Relaxed structures from a DFT study of these cases:
- interstitial B in TaSi2 (P6222)
- off-center B on Ta's site in TaSi2 (P6222)
- B on Si's site in TaSi2 (P6222)

They can include metastable forms and reference structures, such as a clean host or a free molecule. Learned potentials proposed many of the starting structures, and made any amorphous part.

A periodic cell (BSi162Ta81), relaxed in r2SCAN:
244
Lattice="14.3266 0 0 -7.1633 12.4072 0 0 0 19.6811" pbc="T T T"
B 0 0 0
Si 5.915 0.657 1.094
Si 10.685 0.657 1.098
Ta -1.164 2.05 1.097
Ta 3.594 2.076 1.098
Ta 8.354 2.066 1.096
Si 1.256 3.509 1.09
Si 6.028 3.478 1.094
Si 10.815 3.475 1.096
Si -1.251 4.791 1.099
Si 3.531 4.798 1.096
Si 8.301 4.788 1.094
Ta -3.582 6.204 1.091
Ta 1.195 6.207 1.093
Ta 5.968 6.2 1.093
Si -1.138 7.619 1.094
Si 3.632 7.61 1.096
Si 8.415 7.616 1.099
Si -3.652 8.933 1.096
Si 1.136 8.929 1.094
Si 5.907 8.898 1.09
Ta -1.191 10.341 1.096
Ta 3.569 10.332 1.098
Ta 8.327 10.357 1.097
Si 1.249 11.75 1.094
Si -3.522 11.75 1.098
Si 1.27 0.891 1.277
Si 5.893 11.516 1.277
Ta 7.163 0 3.279
Ta 11.93 0.022 3.314
Si -0.027 1.323 3.325
Si 4.775 1.306 3.285
Si 9.547 1.316 3.283
Si 2.398 2.845 3.299
Si 7.162 2.824 3.281
Si 11.944 2.829 3.277
Ta -0.001 4.139 3.283
Ta 4.775 4.138 3.284
Ta 9.554 4.133 3.279
Si -2.388 5.45 3.281
Si 7.165 5.445 3.28
Si 2.386 5.453 3.283
Si -0.001 6.962 3.28
Si 4.777 6.954 3.283
Si 9.552 6.957 3.281
Ta -2.391 8.274 3.279
Ta 2.388 8.269 3.284
Ta 7.165 8.268 3.283
Si -4.781 9.578 3.277
Si 0.001 9.583 3.281
Si 4.765 9.562 3.299
Si -2.383 11.091 3.283
Si 2.388 11.101 3.285
Si 7.19 11.084 3.325
Ta -4.766 12.385 3.314
Si 13.19 0.649 5.496
Si 3.649 0.66 5.48
Si 8.413 0.657 5.468
Ta 1.197 2.068 5.472
Ta 5.971 2.069 5.469
Ta 10.748 2.067 5.467
Si -1.252 3.482 5.472
Si 3.53 3.482 5.476
Si 8.3 3.481 5.467
Si 1.252 4.792 5.471
Si 6.029 4.792 5.469
Si 10.804 4.792 5.467
Ta -1.193 6.202 5.466
Ta 3.582 6.204 5.469
Ta 8.356 6.205 5.466
Si -3.64 7.616 5.467
Si 1.134 7.615 5.469
Si 5.911 7.615 5.471
Si -1.137 8.927 5.467
Si 3.633 8.925 5.476
Si 8.416 8.925 5.472
Ta -3.584 10.34 5.467
Ta 1.192 10.339 5.469
Ta 5.967 10.339 5.472
Si 3.514 11.747 5.48
Si -6.027 11.758 5.496
Si -1.25 11.75 5.468
Si 1.138 0.661 7.663
Si 5.912 0.656 7.655
Si 10.686 0.658 7.656
Ta -1.194 2.07 7.66
Ta 3.583 2.069 7.658
Ta 8.358 2.068 7.654
Si 1.252 3.482 7.657
Si 6.028 3.48 7.655
Si 10.803 3.48 7.653
Si -1.252 4.794 7.655
Si 3.524 4.793 7.657
Si 8.3 4.792 7.653
Ta -3.582 6.204 7.653
Ta 1.194 6.205 7.655
Ta 5.969 6.203 7.655
Si -1.136 7.615 7.653
Si 3.64 7.614 7.657
Si 8.415 7.613 7.655
Si -3.639 8.927 7.653
Si 1.135 8.927 7.655
Si 5.912 8.925 7.657
Ta -5.969 10.337 7.66
Ta -1.194 10.339 7.654
Ta 3.581 10.338 7.658
Si -3.523 11.749 7.656
Si 6.026 11.747 7.663
Si 1.251 11.751 7.655
Ta 2.39 0 9.841
Ta 7.163 0 9.841
Ta 11.937 0 9.841
Si 0 1.313 9.841
Si 4.777 1.311 9.841
Si 9.549 1.311 9.84
Si 2.388 2.827 9.841
Si 7.163 2.824 9.841
Si 11.938 2.827 9.84
Ta 0 4.138 9.841
Ta 4.776 4.136 9.841
Ta 9.551 4.136 9.84
Si -2.388 5.448 9.839
Si 2.388 5.448 9.842
Si 7.163 5.446 9.841
Si 0 6.961 9.841
Si 4.776 6.959 9.842
Si 9.551 6.959 9.839
Ta -2.387 8.271 9.84
Ta 2.387 8.271 9.841
Ta 7.163 8.269 9.841
Si -4.775 9.58 9.84
Si 0 9.583 9.841
Si 4.775 9.58 9.841
Si -2.386 11.096 9.84
Si 2.386 11.096 9.841
Si 7.163 11.094 9.841
Si 3.64 0.658 12.025
Si 8.414 0.656 12.026
Si 13.189 0.661 12.018
Ta 1.194 2.07 12.021
Ta 5.969 2.068 12.027
Ta 10.744 2.069 12.023
Si -1.252 3.482 12.025
Si 3.524 3.48 12.028
Si 8.298 3.48 12.026
Si 1.252 4.794 12.026
Si 6.027 4.792 12.028
Si 10.803 4.793 12.024
Ta -1.194 6.205 12.026
Ta 3.582 6.204 12.028
Ta 8.357 6.203 12.026
Si -3.64 7.614 12.024
Si 1.136 7.615 12.028
Si 5.912 7.613 12.026
Si -1.135 8.927 12.026
Si 3.639 8.927 12.028
Si 8.415 8.925 12.025
Ta -3.581 10.338 12.023
Ta 1.194 10.339 12.027
Ta 5.969 10.337 12.021
Si -6.026 11.747 12.018
Si 3.523 11.749 12.025
Si -1.251 11.751 12.026
Si 1.137 0.649 14.185
Si 5.913 0.657 14.213
Si 10.677 0.66 14.201
Ta 3.579 2.067 14.215
Ta 8.355 2.069 14.213
Ta 13.13 2.068 14.209
Si 1.252 3.482 14.209
Si 6.027 3.481 14.214
Si 10.796 3.482 14.205
Si -1.252 4.792 14.21
Si 3.523 4.792 14.214
Si 8.298 4.792 14.212
Ta -3.582 6.204 14.212
Ta 1.193 6.202 14.215
Ta 5.971 6.205 14.215
Si -1.134 7.615 14.212
Si 3.64 7.616 14.214
Si 8.416 7.615 14.21
Si -3.633 8.925 14.205
Si 1.137 8.927 14.214
Si 5.911 8.925 14.209
Ta -5.967 10.339 14.209
Ta -1.192 10.339 14.213
Ta 3.584 10.34 14.215
Si -3.514 11.747 14.201
Si 1.25 11.75 14.213
Si 6.027 11.758 14.185
Ta 2.397 0.022 16.367
Ta 7.163 0 16.402
Si 0.027 1.323 16.356
Si 4.78 1.316 16.398
Si 9.551 1.306 16.396
Si 2.383 2.829 16.404
Si 7.164 2.824 16.4
Si 11.928 2.845 16.382
Ta 0.001 4.139 16.398
Ta 4.772 4.133 16.402
Ta 9.551 4.138 16.397
Si 2.388 5.45 16.4
Si 7.162 5.445 16.401
Si -2.386 5.453 16.398
Si 0.001 6.962 16.401
Si 4.775 6.957 16.4
Si 9.549 6.954 16.398
Ta -2.388 8.269 16.397
Ta 2.391 8.274 16.402
Ta 7.162 8.268 16.398
Si -4.765 9.562 16.382
Si -0.001 9.583 16.4
Si 4.781 9.578 16.404
Si -2.388 11.101 16.396
Si 2.383 11.091 16.398
Si 7.136 11.084 16.356
Ta 4.766 12.385 16.367
Si 13.056 0.891 18.404
Si -5.893 11.516 18.404
Si 3.641 0.657 18.583
Si 8.412 0.657 18.587
Ta 1.164 2.05 18.584
Ta 5.973 2.066 18.585
Ta 10.732 2.076 18.583
Si -1.256 3.509 18.591
Si 3.511 3.475 18.585
Si 8.299 3.478 18.587
Si 1.251 4.791 18.582
Si 6.026 4.788 18.587
Si 10.795 4.798 18.586
Ta -1.195 6.207 18.588
Ta 3.582 6.204 18.59
Ta 8.359 6.2 18.588
Si -3.632 7.61 18.586
Si 1.138 7.619 18.587
Si 5.912 7.616 18.582
Si -1.136 8.929 18.587
Si 3.652 8.933 18.585
Si 8.419 8.898 18.591
Ta -3.569 10.332 18.583
Ta 1.191 10.341 18.585
Ta 5.999 10.357 18.584
Si -1.249 11.75 18.587
Si 3.522 11.75 18.583

A periodic cell (BSi162Ta80), relaxed in r2SCAN:
243
Lattice="14.3266 0 0 -7.1633 12.4072 0 0 0 19.6811" pbc="T T T"
Si 10.384 0.481 1.093
Si 1.115 0.706 1.078
Si 5.885 0.651 1.097
B 12.086 1.463 1.093
Ta 8.297 2.042 1.091
Ta 3.587 2.07 1.098
Si 10.86 3.443 1.094
Si 1.233 3.469 1.093
Si 6.01 3.479 1.092
Si -1.218 4.748 1.109
Si 3.509 4.783 1.093
Si 8.304 4.769 1.092
Ta 1.199 6.207 1.089
Ta 5.974 6.206 1.093
Ta 10.76 6.172 1.092
Si -1.146 7.585 1.098
Si 3.63 7.601 1.095
Si 8.415 7.616 1.093
Si -3.651 8.921 1.093
Si 1.119 8.907 1.089
Si 5.895 8.943 1.094
Ta -1.232 10.318 1.093
Ta 3.53 10.3 1.095
Ta 8.338 10.368 1.095
Si 1.114 11.672 1.093
Si -3.555 11.758 1.089
Si 6.024 11.819 1.093
Si 12.089 2.725 3.115
Ta 11.906 0.053 3.209
Si -0.023 1.434 3.23
Ta 2.375 0.021 3.276
Si 4.765 1.319 3.288
Si 9.497 1.328 3.291
Si 2.386 2.833 3.279
Si 7.154 2.828 3.285
Ta 0.017 4.143 3.31
Ta 4.779 4.144 3.282
Ta 9.577 4.114 3.264
Si 2.393 5.45 3.276
Si 7.174 5.44 3.276
Si -2.375 5.457 3.285
Si -0.002 6.956 3.281
Si 4.777 6.962 3.279
Si 9.551 6.953 3.279
Ta -2.396 8.271 3.28
Ta 2.382 8.274 3.279
Ta 7.159 8.281 3.274
Si -4.784 9.594 3.281
Si -0.017 9.577 3.284
Si 4.771 9.587 3.27
Si -2.408 11.103 3.282
Si 2.357 11.097 3.275
Si 7.139 11.129 3.278
Ta -0.027 12.403 3.292
Si 13.195 0.665 5.44
Ta 10.759 2.072 5.427
Si 3.531 11.758 5.443
Si 3.63 0.66 5.47
Si 8.412 0.653 5.467
Ta 1.199 2.069 5.472
Ta 5.967 2.069 5.47
Si -1.252 3.479 5.468
Si 3.527 3.482 5.468
Si 8.306 3.483 5.459
Si 1.258 4.794 5.476
Si 6.029 4.795 5.467
Si 10.818 4.779 5.452
Ta -1.193 6.209 5.474
Ta 3.584 6.208 5.467
Ta 8.363 6.2 5.463
Si -3.643 7.619 5.467
Si 1.137 7.618 5.469
Si 5.913 7.621 5.463
Si -1.141 8.927 5.469
Si 3.638 8.932 5.462
Si 8.406 8.932 5.462
Ta -3.592 10.344 5.469
Ta 1.191 10.34 5.467
Ta 5.968 10.346 5.459
Si -6.036 11.764 5.461
Si -1.263 11.751 5.474
Si 10.688 0.664 7.634
Ta 8.358 2.069 7.647
Si 10.802 3.473 7.64
Si -1.25 4.784 7.648
Ta -3.581 6.202 7.647
Ta -5.971 10.341 7.649
Ta 3.582 10.347 7.648
Si 6.025 11.76 7.644
Si 1.133 0.657 7.655
Si 5.912 0.657 7.656
Ta -1.194 2.066 7.656
Ta 3.584 2.07 7.657
Si 1.254 3.48 7.655
Si 6.03 3.483 7.654
Si 3.526 4.793 7.654
Si 8.302 4.791 7.651
Ta 1.194 6.206 7.655
Ta 5.971 6.208 7.652
Si -1.136 7.619 7.657
Si 3.641 7.621 7.653
Si 8.413 7.616 7.651
Si -3.641 8.929 7.654
Si 1.137 8.93 7.654
Si 5.912 8.933 7.652
Ta -1.195 10.34 7.656
Si -3.526 11.754 7.655
Si 1.255 11.753 7.654
Ta 2.387 0 9.841
Ta 7.164 0.001 9.841
Ta 11.937 0.004 9.836
Si 0 1.312 9.842
Si 4.777 1.312 9.842
Si 9.554 1.313 9.836
Si 2.389 2.825 9.841
Si 7.167 2.824 9.84
Si 11.936 2.825 9.839
Ta 0 4.136 9.839
Ta 4.778 4.137 9.841
Ta 9.553 4.136 9.838
Si -2.388 5.447 9.838
Si 2.39 5.448 9.84
Si 7.165 5.448 9.839
Si 0 6.96 9.841
Si 4.777 6.963 9.84
Si 9.552 6.959 9.838
Ta -2.389 8.271 9.841
Ta 2.389 8.274 9.841
Ta 7.163 8.273 9.84
Si -4.778 9.584 9.84
Si 0.001 9.584 9.84
Si 4.776 9.587 9.838
Si -2.389 11.097 9.841
Si 2.391 11.098 9.84
Si 7.16 11.096 9.838
Si 3.64 0.656 12.027
Si 8.419 0.657 12.028
Si 13.19 0.653 12.029
Ta 1.194 2.068 12.029
Ta 5.972 2.068 12.027
Ta 10.747 2.065 12.032
Si -1.252 3.479 12.026
Si 3.526 3.481 12.027
Si 8.303 3.478 12.03
Si 1.253 4.792 12.027
Si 6.03 4.791 12.028
Si 10.802 4.788 12.03
Ta -1.194 6.203 12.027
Ta 3.584 6.205 12.027
Ta 8.358 6.203 12.028
Si -3.64 7.613 12.028
Si 1.137 7.616 12.026
Si 5.913 7.617 12.029
Si -1.135 8.926 12.027
Si 3.642 8.93 12.028
Si 8.415 8.928 12.03
Ta -3.582 10.338 12.027
Ta 1.195 10.34 12.027
Ta 5.97 10.341 12.03
Si -6.028 11.751 12.03
Si -1.251 11.752 12.027
Si 3.526 11.753 12.031
Si 1.13 0.661 14.22
Si 5.914 0.655 14.213
Si 10.695 0.653 14.234
Ta -1.195 2.069 14.211
Ta 3.584 2.067 14.212
Ta 8.364 2.064 14.22
Si 1.253 3.482 14.213
Si 6.032 3.478 14.215
Si 10.809 3.473 14.224
Si -1.253 4.788 14.213
Si 3.526 4.792 14.214
Si 8.304 4.789 14.216
Ta -3.581 6.201 14.219
Ta 1.197 6.204 14.211
Ta 5.975 6.203 14.216
Si -1.135 7.612 14.213
Si 3.643 7.616 14.214
Si 8.414 7.614 14.217
Si -3.639 8.926 14.213
Si 1.137 8.927 14.212
Si 5.913 8.93 14.217
Ta -5.97 10.341 14.221
Ta -1.194 10.338 14.212
Ta 3.583 10.339 14.221
Si -3.521 11.749 14.211
Si 1.255 11.753 14.213
Si 6.021 11.754 14.228
Ta 11.949 0.01 16.441
Si -0.001 1.312 16.4
Si 4.778 1.311 16.399
Si 9.56 1.315 16.425
Si 2.393 2.829 16.392
Si 7.167 2.82 16.406
Si 11.949 2.823 16.428
Ta 0.003 4.139 16.396
Ta 4.78 4.135 16.401
Ta 9.556 4.131 16.409
Si -2.381 5.434 16.407
Si 2.391 5.449 16.4
Si 7.169 5.446 16.405
Si -0.001 6.949 16.398
Si 9.55 6.95 16.406
Si 4.779 6.96 16.401
Ta -2.39 8.26 16.399
Ta 2.388 8.269 16.398
Ta 7.163 8.278 16.405
Si -4.775 9.579 16.401
Si -0.006 9.574 16.394
Si 4.782 9.587 16.409
Si -2.391 11.091 16.399
Si 2.384 11.094 16.4
Si 7.16 11.115 16.416
Ta -4.771 12.405 16.394
Ta -0.001 12.404 16.401
Si 8.401 0.629 18.593
Si 3.636 0.656 18.587
Ta 1.208 2.079 18.558
Ta 5.969 2.062 18.589
Si -1.157 3.398 18.638
Si 3.528 3.483 18.592
Si 8.301 3.474 18.598
Si 1.258 4.785 18.589
Si 6.03 4.792 18.589
Si 10.819 4.753 18.59
Ta -1.182 6.183 18.592
Ta 3.59 6.202 18.586
Ta 8.363 6.195 18.594
Si -3.634 7.602 18.587
Si 1.137 7.603 18.58
Si 5.911 7.629 18.592
Si -1.139 8.906 18.586
Si 3.638 8.917 18.583
Si 8.41 8.93 18.588
Ta -3.586 10.332 18.588
Ta 1.177 10.318 18.576
Ta 5.964 10.373 18.603
Si -1.265 11.74 18.584
Si 3.511 11.696 18.577
Si -6.012 11.758 18.583
Ta 10.775 2.013 18.659
Si 13.18 0.835 18.753

A periodic cell (BSi161Ta81), relaxed in r2SCAN:
243
Lattice="14.3266 0 0 -7.1633 12.4072 0 0 0 19.6811" pbc="T T T"
Si 1.133 0.657 1.097
Si 5.901 0.664 1.104
Si 10.687 0.655 1.094
Ta 8.358 2.068 1.095
Ta 13.131 2.067 1.094
Si 6.028 3.478 1.094
Si 10.805 3.48 1.094
Si -1.237 4.787 1.102
Si 3.523 4.792 1.095
Si 8.3 4.792 1.095
Ta -3.577 6.203 1.096
Ta 1.197 6.2 1.105
Ta 5.97 6.203 1.093
Si -1.133 7.612 1.098
Si 3.636 7.609 1.097
Si 8.416 7.615 1.094
Si -3.639 8.929 1.096
Si 1.136 8.926 1.095
Si 5.911 8.926 1.093
Ta -5.969 10.338 1.094
Ta -1.198 10.34 1.098
Ta 3.58 10.337 1.094
Si -3.527 11.754 1.102
Si 1.248 11.751 1.095
Si 6.027 11.75 1.094
Ta 3.56 2.083 1.158
Si 1.305 3.445 1.19
Ta 2.388 0.044 3.28
Ta 7.162 -0.001 3.282
Ta 11.94 -0.001 3.279
Si 0.019 1.332 3.261
Si 4.756 1.332 3.3
Si 9.551 1.31 3.28
B 2.388 2.826 3.28
Si 7.162 2.821 3.28
Si 11.94 2.821 3.28
Ta 0.01 4.113 3.293
Ta 4.766 4.113 3.267
Ta 9.551 4.135 3.28
Si 2.388 5.34 3.28
Si -2.382 5.44 3.28
Si 7.157 5.44 3.28
Si 0.006 6.951 3.285
Si 4.769 6.951 3.276
Si 9.551 6.96 3.28
Ta -2.387 8.272 3.28
Ta 2.388 8.264 3.28
Ta 7.163 8.272 3.28
Si -4.776 9.586 3.28
Si 0.001 9.58 3.281
Si 4.775 9.58 3.279
Si -2.394 11.104 3.283
Si 2.388 11.095 3.28
Si 7.169 11.104 3.277
Ta 1.215 2.083 5.402
Si 3.47 3.445 5.371
Si 3.643 0.657 5.463
Si 8.416 0.655 5.467
Si 13.201 0.664 5.456
Ta 5.971 2.067 5.466
Ta 10.744 2.068 5.466
Si -1.252 3.478 5.467
Si 8.297 3.48 5.466
Si 1.253 4.792 5.465
Si 6.013 4.787 5.458
Si 10.802 4.792 5.466
Ta -1.195 6.203 5.467
Ta 3.578 6.2 5.456
Ta 8.353 6.203 5.464
Si -3.64 7.615 5.466
Si 1.139 7.609 5.464
Si 5.908 7.612 5.462
Si -1.136 8.926 5.468
Si 3.64 8.926 5.466
Si 8.415 8.929 5.465
Ta -3.582 10.338 5.467
Ta 1.195 10.337 5.466
Ta 5.973 10.34 5.463
Si -6.024 11.754 5.459
Si -1.252 11.75 5.466
Si 3.527 11.751 5.466
Si 1.142 0.67 7.631
Ta 3.583 2.073 7.638
Si 1.249 3.47 7.637
Si 6.021 3.481 7.646
Si 3.526 4.774 7.626
Ta 5.968 6.202 7.649
Si 3.638 7.61 7.65
Ta -5.968 10.345 7.649
Si 6.029 11.755 7.647
Si 5.913 0.656 7.652
Si 10.689 0.656 7.651
Ta -1.194 2.068 7.65
Ta 8.358 2.068 7.653
Si 10.801 3.48 7.652
Si -1.252 4.79 7.652
Si 8.297 4.791 7.652
Ta -3.583 6.204 7.653
Ta 1.192 6.2 7.651
Si -1.136 7.615 7.654
Si 8.415 7.616 7.652
Si -3.639 8.928 7.653
Si 1.136 8.925 7.652
Si 5.911 8.927 7.65
Ta -1.193 10.339 7.654
Ta 3.582 10.338 7.652
Si -3.523 11.755 7.65
Si 1.252 11.75 7.653
Ta 2.387 0.002 9.834
Ta 7.163 0 9.84
Ta 11.94 0 9.838
Si 0.002 1.311 9.835
Si 4.773 1.314 9.835
Si 9.551 1.311 9.84
Si 2.389 2.823 9.833
Si 7.161 2.825 9.838
Si 11.94 2.824 9.839
Ta 0.002 4.134 9.836
Ta 4.775 4.136 9.836
Ta 9.551 4.136 9.839
Si -2.387 5.447 9.84
Si 2.393 5.444 9.83
Si 7.162 5.449 9.838
Si 0.001 6.958 9.84
Si 4.775 6.958 9.837
Si 9.551 6.961 9.84
Ta -2.388 8.272 9.84
Ta 2.388 8.27 9.839
Ta 7.163 8.273 9.839
Si -4.776 9.585 9.838
Si 0.001 9.583 9.84
Si 4.776 9.583 9.838
Si -2.389 11.097 9.84
Si 2.388 11.095 9.84
Si 7.164 11.097 9.836
Si 3.639 0.656 12.025
Si 8.415 0.656 12.027
Si 13.192 0.657 12.025
Ta 1.195 2.068 12.025
Ta 5.968 2.068 12.026
Ta 10.745 2.068 12.027
Si -1.25 3.48 12.026
Si 3.524 3.48 12.026
Si 8.298 3.479 12.026
Si 1.253 4.792 12.024
Si 6.026 4.791 12.026
Si 10.803 4.791 12.027
Ta -1.194 6.203 12.027
Ta 3.581 6.203 12.025
Ta 8.357 6.203 12.027
Si -3.64 7.616 12.027
Si 1.137 7.614 12.027
Si 5.911 7.615 12.026
Si -1.136 8.928 12.028
Si 3.64 8.927 12.026
Si 8.415 8.928 12.026
Ta -3.582 10.34 12.027
Ta 1.194 10.339 12.027
Ta 5.97 10.34 12.025
Si -6.026 11.752 12.025
Si -1.252 11.752 12.028
Si 3.524 11.751 12.027
Si 1.137 0.656 14.216
Si 5.91 0.657 14.216
Si 10.687 0.656 14.214
Ta -1.193 2.068 14.215
Ta 3.581 2.068 14.216
Ta 8.357 2.068 14.215
Si 1.252 3.48 14.216
Si 6.026 3.48 14.216
Si 10.804 3.479 14.215
Si -1.25 4.791 14.216
Si 3.523 4.792 14.217
Si 8.299 4.791 14.214
Ta -3.581 6.203 14.215
Ta 1.194 6.203 14.216
Ta 5.969 6.203 14.214
Si -1.136 7.615 14.216
Si 3.639 7.614 14.214
Si 8.415 7.616 14.214
Si -3.639 8.928 14.215
Si 1.136 8.927 14.215
Si 5.912 8.928 14.214
Ta -5.969 10.34 14.214
Ta -1.194 10.34 14.216
Ta 3.581 10.339 14.214
Si -3.525 11.752 14.216
Si 1.251 11.751 14.215
Si 6.028 11.752 14.214
Ta 2.389 0.002 16.407
Ta 7.162 0 16.403
Ta 11.939 0 16.402
Si 0.002 1.314 16.407
Si 4.773 1.311 16.406
Si 9.551 1.311 16.402
Si 2.387 2.823 16.409
Si 7.162 2.824 16.403
Si 11.941 2.825 16.404
Ta 0.001 4.136 16.405
Ta 4.774 4.134 16.406
Ta 9.551 4.136 16.402
Si -2.387 5.449 16.403
Si 2.383 5.444 16.411
Si 7.163 5.447 16.401
Si 0 6.958 16.405
Si 4.774 6.958 16.401
Si 9.552 6.961 16.402
Ta -2.388 8.273 16.403
Ta 2.387 8.27 16.403
Ta 7.163 8.272 16.401
Si -4.775 9.585 16.403
Si 0 9.583 16.403
Si 4.775 9.583 16.401
Si -2.388 11.097 16.405
Si 2.387 11.095 16.402
Si 7.164 11.097 16.402
Si 3.633 0.67 18.61
Si 8.413 0.656 18.59
Si 13.189 0.656 18.589
Ta 1.193 2.073 18.603
Ta 5.97 2.068 18.591
Ta 10.744 2.068 18.589
Si -1.245 3.481 18.595
Si 3.526 3.47 18.605
Si 8.301 3.48 18.589
Si 1.25 4.774 18.615
Si 6.027 4.79 18.59
Si 10.805 4.791 18.59
Ta -1.192 6.202 18.593
Ta 3.583 6.2 18.59
Ta 8.358 6.204 18.588
Si -3.639 7.616 18.59
Si 1.138 7.61 18.592
Si 5.912 7.615 18.588
Si -1.136 8.927 18.591
Si 3.64 8.925 18.589
Si 8.415 8.928 18.589
Ta -3.583 10.345 18.592
Ta 1.194 10.338 18.589
Ta 5.969 10.339 18.588
Si -6.028 11.755 18.591
Si -1.254 11.755 18.594
Si 3.523 11.75 18.588
